Relaxed crystal structures

GeSiTe3 (P21/c), relaxed in r2SCAN+rVV10:
{"group": "P2_1/c", "cell": {"a": 7.298, "b": 12.298, "c": 7.424, "beta": 91.69}, "sites": [["Ge", "4e", 0.0679, 1.0215, 0.7434], ["Si", "4e", 0.7133, 0.7981, 0.81], ["Te", "4e", 0.5207, 0.8148, 0.5179], ["Te", "4e", 0.7396, -0.0048, 0.9115], ["Te", "4e", 1.0281, 0.7302, 0.7664]]}

GeSiTe3 (P21/c), relaxed in r2SCAN+rVV10:
{"group": "P2_1/c", "cell": {"a": 8.366, "b": 11.42, "c": 6.766, "beta": 105.09}, "sites": [["Ge", "4e", 0.0462, 0.0674, 0.2491], ["Si", "4e", 0.2562, 0.1605, 0.7936], ["Te", "4e", 0.0518, 0.6636, 0.8906], ["Te", "4e", 0.2808, 0.5302, 0.477], ["Te", "4e", 0.4052, 0.1671, 0.5092]]}
